Relaxed structures: amorphous Si64Ca28Al8 oxide

A learned potential made each cell by melting and quenching, and DFT then relaxed it at 0 K.

A cell of the glass, with its volume free (Al2Ca11O62Si24), relaxed in r2SCAN+rVV10:
99
Lattice="11.0606 0 0 0 11.0606 0 0 0 11.0606" pbc="T T T"
O 4.529 10.843 0.043
Si 3.012 0.335 0.136
Si 0.751 9.307 0.21
O 10.483 1.881 0.573
O 7.148 6.874 0.59
Ca 8.391 8.818 0.582
O 2.057 10.165 0.567
O 4.993 5.08 0.829
O 0.939 7.738 0.787
O 10.464 9.922 0.772
Si 0.053 3.295 1.012
O 2.831 1.445 1.296
Si 6.433 5.724 1.432
O 9.996 4.334 1.576
O 7.369 4.393 1.594
Ca 9.788 0.531 2.217
Ca 3.233 4.343 2.155
O 8.068 10.184 2.248
O 1.089 3.071 2.28
Si 0.777 7.462 2.399
Si 8.671 4.161 2.491
Si 2.052 1.779 2.684
O 10.259 7.109 2.658
O 1.721 6.234 2.834
O 6.019 6.158 2.937
O 0.98 0.568 3.131
O 8.665 2.685 3.19
O 0.949 8.871 3.188
O 5.602 10.427 3.244
O 3.092 10.329 3.281
O 4.375 8.048 3.542
Si 7.175 10.396 3.546
O 3.106 2.453 3.639
O 8.736 5.239 3.698
Si 1.593 10.218 3.786
Si 9.868 6.331 4.038
Si 4.919 6.606 4.028
Si 4.383 9.633 3.986
O 3.757 5.456 4.096
O 7.786 0.658 4.276
Si 7.663 2.264 4.489
O 6.257 2.932 4.514
Al 1.928 5.739 4.616
O 7.349 9.15 4.612
O 0.064 5.72 4.818
O 9.181 7.327 5.125
O 9.785 9.884 5.259
O 1.272 10.299 5.38
Ca 4.268 3.09 5.451
O 5.635 6.756 5.499
O 4.26 9.793 5.534
Si 8.612 8.782 5.568
O 2.086 4.232 5.655
O 2.161 7.103 5.71
O 10.718 1.221 5.914
O 8.502 2.706 5.871
Si 10.927 10.684 6.074
Si 9.83 2.323 6.718
Ca 5.843 9.077 6.69
O 6.583 0.172 6.808
O 10.754 3.689 6.846
Si 5.893 5.879 6.874
Si 1.296 4.074 7.026
O 5.107 4.513 7.013
Ca 9.69 5.893 7.03
O 8.139 8.742 7.078
O 7.457 5.679 7.2
Si 1.661 7.105 7.2
O 4.333 1.738 7.541
O 0.202 7.842 7.492
O 1.226 5.575 7.744
O 10.776 10.37 7.677
Si 5.576 0.734 7.92
O 5.377 7.08 8.002
O 1.884 2.997 8.069
Ca 7.082 3.431 8.148
O 9.439 1.853 8.198
O 2.762 7.675 8.226
O 4.902 10.386 8.547
Ca 8.156 10.796 8.538
Si 10.726 8.974 8.581
Al 3.322 2.321 8.867
O 6.52 1.441 9.017
Si 4.098 7.256 9.033
O 9.631 5.852 9.174
Ca 7.664 6.771 9.35
O 9.369 8.84 9.387
Ca 0.285 1.94 9.547
O 6.314 4.862 9.661
O 0.865 9.057 9.665
O 2.505 1.041 9.809
O 3.77 5.856 9.756
O 4.085 3.318 10.062
Ca 0.45 5.957 10.088
O 4.483 8.381 10.111
Si 5.261 9.832 10.057
O 6.84 9.629 10.176
Si 4.855 4.704 10.259
O 0.847 3.913 10.823

A cell of the glass, with its volume free (Al4Ca10O64Si24), relaxed in r2SCAN+rVV10:
102
Lattice="11.2175 0 0 0 11.2175 0 0 0 11.2175" pbc="T T T"
O 3.74 5.942 0.052
O 0.12 1.074 0.495
O 3.327 0.154 0.622
Ca 7.031 2.615 0.677
Ca 6.006 6.503 0.735
O 6.126 0.512 0.771
O 8.892 4.672 0.908
O 2.185 3.912 1.041
Si 0.632 7.45 1.249
O 8.729 1.499 1.293
Si 2.849 5.325 1.296
O 10.42 6.682 1.401
O 4.964 8.291 1.484
Al 4.672 0.344 1.729
Si 10.177 1.12 1.709
Ca 1.951 1.908 1.778
O 6.163 4.4 1.795
O 1.814 6.5 1.802
Si 9.379 5.697 2.136
O 0.548 8.757 2.217
O 4.167 1.828 2.527
O 3.837 5.254 2.634
O 8.065 6.441 2.644
O 10.255 10.917 2.555
O 10.83 2.25 2.724
Si 5.288 8.877 2.941
O 4.917 10.465 3.021
O 1.716 11.034 2.99
Si 5.291 4.74 3.087
Si 0.419 10.12 3.054
O 10.155 4.756 3.213
O 6.845 8.66 3.456
Si 10.305 3.301 3.877
O 5.818 5.99 4.039
Si 4.143 2.343 4.053
O 4.228 8.295 4.073
O 5.175 3.553 4.199
Al 7.346 7.046 4.208
Ca 8.478 10.38 4.419
O 2.652 2.81 4.473
O 8.887 2.924 4.588
O 0.005 9.736 4.607
Ca 3.13 10.4 4.673
O 4.547 1.077 4.998
O 0.196 3.148 5.026
Al 4.803 7.033 5.133
O 8.667 6.518 5.256
Si 1.495 2.328 5.549
O 1.607 0.748 5.706
O 6.788 2.051 5.83
O 6.312 7.625 5.798
Si 8.414 2.15 5.943
O 9.066 0.708 6.042
O 10.993 7.556 6.035
O 6.42 10.687 6.011
Si 5.711 0.902 6.131
O 2.02 8.897 6.14
O 8.717 9.03 6.08
Si 0.376 9.072 6.06
Si 9.351 7.563 6.233
O 3.69 6.746 6.452
Al 6.163 9.086 6.738
O 4.398 9.238 6.959
O 1.554 2.875 7.092
Si 3.184 8.184 7.104
O 8.571 2.994 7.355
O 11.095 9.821 7.378
O 4.872 1.219 7.487
Ca 1.141 0.349 7.895
O 9.382 7.204 7.868
Ca 8.954 10.775 8.057
O 7.594 5.272 8.207
O 7.022 9.007 8.263
O 3.618 3.508 8.412
Si 1.951 3.498 8.532
Si 7.628 3.664 8.462
Si 4.756 2.358 8.616
O 6.091 3.251 8.631
O 2.646 7.795 8.569
O 1.599 5.011 8.822
Si 8.586 6.322 8.926
Ca 0.532 7.01 8.947
Ca 3.849 5.848 8.974
O 10.512 0.957 9.145
O 2.519 10.802 9.381
O 7.314 0.594 9.555
O 1.488 2.302 9.582
O 9.799 5.549 9.723
Si 6.7 8.36 9.699
O 5.332 7.536 9.851
O 4.343 1.675 10.005
O 8.202 3.506 9.99
O 7.811 7.156 10.055
O 4.987 10.405 10.072
Si 3.682 0.172 10.246
Si 0.023 1.836 10.234
Si 6.492 10.937 10.584
O 10.701 3.296 10.692
Si 9.477 4.273 10.689
O 7.141 9.444 10.843
Ca 3.351 8.417 10.869
O 0.987 7.846 10.952

A cell of the glass, with its volume free (Al2Ca11O62Si24), relaxed in r2SCAN+rVV10:
99
Lattice="11.0902 0 0 0 11.0902 0 0 0 11.0902" pbc="T T T"
O 10.264 1.599 0.274
Si 8.896 0.724 0.432
O 9.68 7.34 0.448
O 2.472 4.916 0.457
O 10.985 4.18 0.697
Si 4.003 5.355 0.742
O 4.084 6.983 0.776
O 3.542 0.286 0.871
Si 0.074 7.768 0.926
Si 6.353 1.892 1.1
Si 8.254 6.793 1.082
Si 1.996 0.708 1.232
O 7.986 1.962 1.154
O 8.325 5.207 1.154
O 8.776 10.505 1.339
Si 1.124 4.922 1.355
O 6.145 0.294 1.563
O 4.995 9.288 1.563
O 0.692 6.455 1.712
Si 4.648 10.855 1.943
O 2.018 2.152 1.956
Si 4.124 7.975 2.04
Ca 9.356 3.526 2.089
O 4.433 4.906 2.213
O 5.817 2.745 2.336
O 11.057 8.657 2.345
O 1.352 10.843 2.348
O 2.662 8.554 2.43
O 7.984 7.538 2.481
O 1.454 4.413 2.895
Si 1.338 9.355 2.918
Ca 7.707 9.683 3.054
Si 2.139 3.005 3.341
Si 5.009 3.812 3.251
O 4.888 7.35 3.313
O 4.246 0.227 3.392
O 3.657 3.118 3.867
Ca 10.572 6.887 3.924
O 9.294 4.835 3.959
Ca 7.352 6.248 4.272
O 5.931 4.414 4.381
O 1.201 9.259 4.513
O 1.265 2.437 4.571
O 5.542 9.414 4.654
O 8.544 2.377 4.758
Si 4.873 7.937 4.888
O 8.629 10.72 4.864
Al 4.986 11.074 4.968
Si 8.999 3.893 5.258
O 9 7.776 5.308
O 3.292 7.869 5.261
O 6.389 0.978 5.413
Si 7.994 0.998 5.499
O 5.772 6.941 5.738
Si 1.789 8.272 5.703
O 0.746 7.071 5.842
Si 0.579 2.6 6.014
O 10.459 3.698 5.984
O 3.685 0.113 6.101
Al 8.747 9.317 6.067
O 8.074 4.725 6.266
O 0.043 1.127 6.392
Ca 5.764 4.863 6.593
O 7.237 9.603 6.851
O 2 9.21 7.039
O 8.64 1.085 7.07
Ca 10.023 6.277 7.118
O 1.484 3.209 7.217
O 10.028 9.885 7.165
Si 3.338 10.201 7.3
Si 10.136 0.38 7.43
O 4.603 9.154 7.394
Si 6.078 9.6 7.929
O 5.263 3.403 8.396
Si 0.73 3.684 8.621
O 0.303 5.209 8.669
O 2.928 10.914 8.665
Ca 7.133 1.767 8.826
O 6.091 5.881 8.835
O 8.636 6.655 8.835
O 5.892 10.927 8.825
O 10.851 0.472 8.915
O 6.534 8.451 9.013
O 10.427 2.861 9.076
Ca 1.107 9.727 9.236
Si 7.174 7.002 9.355
Ca 3.828 1.687 9.479
Si 5.963 4.353 9.526
O 1.566 2.722 9.717
O 7.461 3.858 9.782
Si 0.206 1.671 10.048
O 8.251 0.371 10.108
Ca 9.47 4.82 10.129
O 5.666 1.993 10.776
O 4.943 4.666 10.753
Ca 6.819 9.87 10.788
O 1.313 0.607 10.867
O 0.951 8.431 10.914
O 7.166 7.253 11.01

A cell of the glass, with its volume free (Al4Ca10O64Si24), relaxed in r2SCAN+rVV10:
102
Lattice="11.1159 0 0 0 11.1159 0 0 0 11.1159" pbc="T T T"
O 9.67 2.875 0.056
Si 2.295 10.81 0.43
O 2.051 4.215 0.603
O 2.39 9.172 0.61
Ca 0.132 8.789 0.719
O 0.705 11.059 0.682
Si 3.106 7.733 0.881
O 8.907 10.278 0.88
O 8.839 5.227 1.049
O 1.626 6.994 1.241
O 3.247 0.584 1.309
Ca 0.14 2 1.4
Si 1.511 5.414 1.568
O 7.703 1.386 1.988
O 4.168 7.884 2.09
Ca 5.217 0.662 2.182
O 0.061 5.219 2.222
Si 8.448 11.078 2.207
Si 9.566 4.958 2.514
O 9.904 0.417 2.774
O 9.533 3.379 2.875
O 6.937 4.054 2.874
O 2.442 5.442 2.904
O 0.073 9.106 3.034
O 4.183 3.558 3.125
O 7.612 10.155 3.211
Al 7.978 2.61 3.31
O 1.566 3.069 3.49
Si 10.931 10.566 3.624
O 1.053 0.509 3.732
O 9.262 6.045 3.653
Al 4.426 8.549 3.66
Si 5.68 3.582 3.767
Si 2.804 4.139 3.766
O 5.185 10.142 3.772
O 6.081 2.039 4.063
Ca 0.304 7.105 4.142
O 5.997 7.974 4.31
Si 6.678 9.529 4.47
Si 1.26 1.876 4.566
O 2.993 8.4 4.666
O 8.437 2.232 5.011
Ca 7.454 6.364 4.973
O 5.713 4.499 5.111
O 10.19 10.493 5.066
O 8.089 8.755 5.211
O 2.676 1.773 5.338
O 2.904 4.63 5.278
O 0.009 2.215 5.526
Si 9.491 9.245 5.834
O 10.451 7.976 5.927
O 6.531 10.467 5.916
Si 9.618 2.514 6.076
Al 4.343 4.751 6.221
Si 2.878 8.94 6.182
O 2.283 10.478 6.262
Ca 6.451 1.996 6.403
Si 2.946 0.804 6.592
O 9.454 3.969 6.702
O 4.539 0.612 6.811
O 4.392 9.096 6.886
O 4.856 6.179 7.044
Si 5.403 10.34 7.074
O 2.067 8.014 7.164
O 9.231 1.458 7.306
O 4.528 3.398 7.294
O 7.56 5.892 7.312
O 9.437 9.898 7.376
O 2.242 1.503 7.85
Al 9.063 5.131 7.931
Si 6.118 6.122 8.097
Ca 0.039 8.317 8.099
Si 9.676 0.184 8.177
O 10.591 6.003 8.201
O 6.011 10.491 8.537
O 0.096 0.304 8.679
O 6.282 2.339 8.812
Si 5.102 3.416 8.82
Ca 3.597 7.712 8.894
O 6.019 7.431 8.955
O 1.795 4.736 9.096
O 5.754 4.886 9.135
Si 1.499 0.978 9.179
Si 0.602 5.85 9.378
O 8.74 0.09 9.525
O 8.602 4.596 9.534
O 1.237 7.279 9.671
O 3.865 3.249 9.907
O 2.441 10.999 9.884
O 9.886 8.839 10.041
O 1.364 2.308 10.141
Si 2.327 3.655 10.187
Si 5.866 10.171 10.158
O 7.222 9.194 10.442
Si 8.708 9.806 10.448
O 4.667 9.192 10.48
Ca 7.609 1.942 10.551
O 10.927 5.235 10.674
Si 9.498 4.441 10.861
O 3.781 6.749 10.936
O 6.107 0.333 11.098
Ca 5.941 7.288 11.112

A cell of the glass, with its volume free (Al2Ca11O62Si24), relaxed in r2SCAN+rVV10:
99
Lattice="11.1462 0 0 0 11.1462 0 0 0 11.1462" pbc="T T T"
O 1.31 2.526 0.192
Ca 1.574 0.244 0.252
Ca 3.496 3.293 0.313
O 10.614 7.283 0.672
O 7.516 2.301 0.751
O 7.123 8.272 0.848
Ca 1.771 7.281 0.878
O 2.284 9.491 1.335
O 7.258 4.944 1.622
O 2.37 5.134 1.7
Si 7.749 3.443 1.917
O 9.334 3.307 2.189
Si 10.302 7.033 2.201
Si 7.525 8.364 2.427
O 3.238 0.439 2.618
O 3.403 2.969 2.675
O 10.603 5.555 2.715
O 8.83 7.478 2.715
Si 2.903 9.993 2.704
O 0.648 3.269 2.813
Si 2.088 4.048 2.818
O 7.773 9.899 2.83
O 0.266 7.933 3.06
O 4.186 9.106 3.1
O 6.883 3.082 3.233
Si 10.373 4.019 3.205
O 6.368 7.651 3.294
Si 3.759 1.628 3.588
O 10.277 10.312 3.57
Ca 6.156 5.231 3.775
O 4.214 6.482 3.932
Si 4.879 7.922 3.95
O 1.739 9.985 3.852
Si 0.304 9.267 3.97
Si 8.713 10.493 4.041
O 5.206 1.207 4.158
O 8.287 0.871 4.285
Al 6.831 1.812 4.384
O 2.06 4.332 4.461
O 9.859 4.063 4.713
O 2.904 1.876 4.956
Si 1.771 2.997 5.424
O 4.92 4.082 5.413
O 8.505 9.574 5.351
O 5.127 8.45 5.458
O 0.496 2.105 5.649
O 0.258 8.949 5.561
Ca 3.31 5.639 5.887
O 7.23 5.105 6.005
O 6.878 2.414 6.052
O 2.663 7.876 6.071
O 3.464 10.436 6.138
Ca 9.509 2.334 6.273
Ca 9.461 5.797 6.257
Si 6.216 3.915 6.364
Si 3.917 8.952 6.431
Ca 1.201 0.064 6.493
Ca 4.653 1.075 6.649
Si 1.087 7.984 6.611
O 10.009 0.122 6.795
O 2.173 3.73 6.843
O 0.456 6.564 6.778
Si 8.952 10.052 6.886
O 7.48 10.738 7.416
O 2.741 1.342 7.73
O 9.619 4.158 7.727
O 9.34 8.791 7.759
O 5.618 3.672 7.907
O 4.395 8.664 7.93
O 1.324 9.035 7.866
Si 2.169 2.745 8.173
O 4.162 5.853 8.194
O 0.707 2.526 8.824
O 5.379 0.164 8.916
Si 4.577 4.44 8.898
Si 7.002 10.985 8.917
Al 4.192 7.385 9.044
O 3.188 3.571 9.152
Si 9.42 4.697 9.214
O 8.861 6.187 9.412
Si 1.845 9.112 9.419
O 7.741 1.104 9.571
O 2.902 10.352 9.597
Ca 9.774 8.24 9.821
O 7.3 9.644 9.832
O 8.204 3.752 9.907
O 2.63 7.723 9.852
O 5.583 7.518 10.129
Si 4.287 11.034 10.149
O 10.726 4.417 10.198
Si 0.139 2.893 10.332
O 0.573 9.472 10.304
O 5.102 4.608 10.392
Si 8.364 2.246 10.514
O 9.965 1.93 10.615
Ca 7.007 5.703 10.737
Si 6.213 8.86 10.771
O 3.804 1.138 10.969
O 5.059 9.929 11.112

A cell of the glass, with its volume free (Al4Ca10O64Si24), relaxed in r2SCAN+rVV10:
102
Lattice="11.2039 0 0 0 11.2039 0 0 0 11.2039" pbc="T T T"
O 0.623 1.564 0.019
O 1.366 4.023 0.072
Si 4.129 2.275 0.201
O 5.879 10.331 0.162
Si 2.713 4.873 0.627
Si 6.704 6.133 0.609
Si 1.261 0.177 0.66
O 8.341 6.047 0.702
O 3.911 3.775 0.763
Al 9.552 7.281 0.864
O 6.155 7.616 0.862
O 0.062 10.246 0.905
O 8.93 0.224 1.171
O 4.144 1.23 1.396
Ca 10.381 4.047 1.417
O 11.068 6.508 1.429
O 6.149 5.046 1.674
O 9.193 8.77 1.696
Si 9.87 10.216 1.751
O 1.996 8.047 2.046
O 1.739 0.689 2.141
O 2.172 5.402 2.054
Ca 5.774 9.305 2.19
O 3.595 10.103 2.412
Si 1.173 6.637 2.458
Si 3.313 0.534 2.604
O 8.412 4.439 2.827
Si 6.739 4.203 2.924
O 6.433 2.667 2.967
Si 2.752 8.942 3.248
O 10.303 10.592 3.245
O 10.52 3.22 3.609
O 3.724 1.043 4.027
O 0.786 6.696 3.957
O 1.57 9.743 4.04
Si 9.28 4.158 4.177
O 3.76 8.2 4.184
O 6.455 10.058 4.191
O 6.349 4.966 4.329
Si 0.268 10.603 4.369
Ca 6.743 1.218 4.56
O 0.544 0.91 4.818
Al 10.292 1.993 5.034
O 9.542 5.47 5.05
O 6.395 7.457 5.133
O 8.648 3.039 5.198
O 9.08 0.595 5.41
Ca 10.657 7.374 5.428
Si 6.713 9.028 5.386
Si 6.045 5.931 5.57
O 10.746 9.786 5.61
O 8.322 9.103 5.705
Ca 2.709 1.396 5.9
O 4.473 5.816 6.036
Si 9.28 10.356 6.089
O 11.106 2.865 6.402
Ca 3.461 8.305 6.455
O 5.928 0.94 6.651
O 3.879 3.195 6.784
O 1.247 7.964 6.765
O 5.883 9.418 6.756
Ca 9.013 4.459 6.947
O 6.903 5.471 6.893
O 3.627 10.731 6.9
Si 3.912 4.747 7.184
Si 5.179 10.845 7.241
O 9.253 10.402 7.711
O 0.223 0.678 7.884
Si 11.039 2.267 7.879
O 2.61 5.342 7.878
O 10.255 7.136 7.898
Ca 5.597 2.538 8.178
Si 0.513 7.929 8.154
O 9.533 2.549 8.382
O 5.072 4.811 8.39
Si 10.539 10.736 8.633
Si 6.617 5.411 8.709
O 4.025 7.731 8.681
O 7.803 6.687 8.777
O 0.229 9.412 8.843
O 0.863 2.973 8.91
O 7.397 3.942 8.879
O 5.475 10.913 8.889
Al 2.912 6.496 9.152
Si 9.374 6.656 9.235
O 1.291 7.188 9.344
O 9.745 5.083 9.516
Al 8.906 3.551 9.661
Ca 5.65 8.401 9.948
O 10.026 0.131 10.026
O 7.585 0.756 10.078
O 2.979 2.175 10.237
Si 6.046 0.285 10.316
O 6.172 5.795 10.297
Si 1.45 2.666 10.363
O 9.815 7.685 10.387
O 5.419 1.829 10.502
O 3.097 6.057 10.846
Si 8.949 0.943 10.914
Ca 1.384 8.604 11.038
O 2.281 10.596 10.966
O 9.177 2.577 11.102
